Relaxed structures: R-3m Bi2Se3(0001) on I4/mcm TlInTe2(110)

3 cells of Bi2Se3(0001) on 1 of TlInTe2(110), with [1-100] along [1-1-1]; the film is strained by +0.7% and −3.0% in the plane and +1.4% along its normal. The learned potential PET-MAD placed the film on the substrate, for up to three pairs of terminations. DFT then relaxed up to 6 Å on each side of the interface, with the rest of the substrate held and the rest of the film rigid, and the same atoms of each slab alone.

The interface (18 Bi, 8 In, 27 Se, 16 Te and 8 Tl atoms), relaxed in r2SCAN+rVV10:
77
Lattice="7.0347 0 0 -3.3192 6.2025 0 0 0 67.2" pbc="T T F"
Tl 2.785 4.548 7.164
Te 4.48 1.542 7.545
In 3.476 0.054 9.71
In -1.634 3.055 9.723
Te 1.128 3.585 9.795
Te -2.598 5.723 9.755
Te 4.442 1.544 11.905
Tl 0.929 1.551 12.792
Tl 2.787 4.652 12.792
Te -0.731 4.652 13.632
In 3.517 0 15.809
Te 6.314 0.432 15.809
Te 2.579 2.669 15.809
In -1.66 3.101 15.809
Te -0.731 4.652 17.986
Tl 0.929 1.551 18.827
Tl 2.787 4.652 18.827
Te 4.446 1.551 19.667
In 3.517 0 21.844
In -1.66 3.101 21.844
Te 1.137 3.533 21.844
Te -2.598 5.771 21.844
Te 4.446 1.551 24.021
Tl 0.929 1.551 24.861
Tl 2.787 4.652 24.861
Te -0.743 4.642 25.701
Te 6.314 0.472 27.822
Te 2.58 2.626 27.928
In 5.346 3.143 27.91
In 0.225 6.171 27.869
Te -0.643 4.636 30.055
Tl 0.9 1.26 30.552
Se 3.216 0.963 33.266
Se -0.264 3.012 33.307
Se 3.331 5.101 33.252
Bi -1.353 5.121 34.843
Bi 5.562 0.968 34.871
Bi 2.116 3.046 34.853
Se 0.893 1.019 36.808
Se 4.471 3.089 36.803
Se 1.012 5.14 36.813
Bi 3.257 1.057 38.761
Bi -0.194 3.124 38.761
Bi 3.389 5.192 38.761
Se 5.612 1.075 40.345
Se 2.16 3.142 40.345
Se -1.291 5.21 40.345
Se 0.893 1.021 43.126
Se 4.476 3.089 43.126
Se 1.025 5.156 43.126
Bi 3.25 1.039 44.709
Bi -0.201 3.106 44.709
Bi 3.382 5.174 44.709
Se 5.597 1.047 46.669
Se 2.146 3.114 46.669
Se -1.305 5.182 46.669
Bi 0.912 1.057 48.63
Bi 4.495 3.124 48.63
Bi 1.044 5.192 48.63
Se 3.267 1.075 50.213
Se -0.185 3.142 50.213
Se 3.399 5.21 50.213
Se 5.583 1.021 52.994
Se 2.132 3.089 52.994
Se -1.32 5.156 52.994
Bi 0.905 1.039 54.577
Bi 4.489 3.106 54.577
Bi 1.037 5.174 54.577
Se 3.271 1.074 56.514
Se -0.18 3.141 56.514
Se 3.403 5.209 56.514
Bi 5.634 1.109 58.468
Bi 2.183 3.177 58.468
Bi -1.268 5.244 58.468
Se 0.957 1.13 60.033
Se 4.54 3.198 60.033
Se 1.089 5.265 60.033

The strained slab of R-3m Bi2Se3(0001) alone (18 Bi and 27 Se atoms), relaxed in r2SCAN+rVV10:
45
Lattice="7.0347 0 0 -3.3192 6.2025 0 0 0 40.32" pbc="T T F"
Se 3.204 0.965 6.795
Se -0.248 3.033 6.795
Se 3.336 5.1 6.795
Bi 5.558 0.986 8.361
Bi 2.107 3.054 8.361
Bi -1.345 5.121 8.361
Se 0.89 1.018 10.315
Se 4.474 3.085 10.315
Se 1.022 5.153 10.315
Bi 3.252 1.052 12.253
Bi -0.2 3.119 12.253
Bi 3.384 5.187 12.253
Se 5.606 1.07 13.836
Se 2.155 3.137 13.836
Se -1.296 5.205 13.836
Se 0.888 1.016 16.617
Se 4.471 3.083 16.617
Se 1.02 5.151 16.617
Bi 3.245 1.034 18.2
Bi -0.207 3.101 18.2
Bi 3.377 5.169 18.2
Se 5.592 1.042 20.16
Se 2.141 3.109 20.16
Se -1.31 5.176 20.16
Bi 0.907 1.052 22.121
Bi 4.49 3.119 22.121
Bi 1.039 5.187 22.121
Se 3.261 1.07 23.704
Se -0.19 3.137 23.704
Se 3.394 5.205 23.704
Se 5.578 1.016 26.485
Se 2.126 3.083 26.485
Se -1.325 5.151 26.485
Bi 0.9 1.034 28.068
Bi 4.483 3.101 28.068
Bi 1.032 5.169 28.068
Se 3.266 1.069 30.006
Se -0.186 3.136 30.006
Se 3.398 5.204 30.006
Bi 5.629 1.104 31.959
Bi 2.178 3.172 31.959
Bi -1.274 5.239 31.959
Se 0.952 1.125 33.525
Se 4.535 3.193 33.525
Se 1.084 5.26 33.525
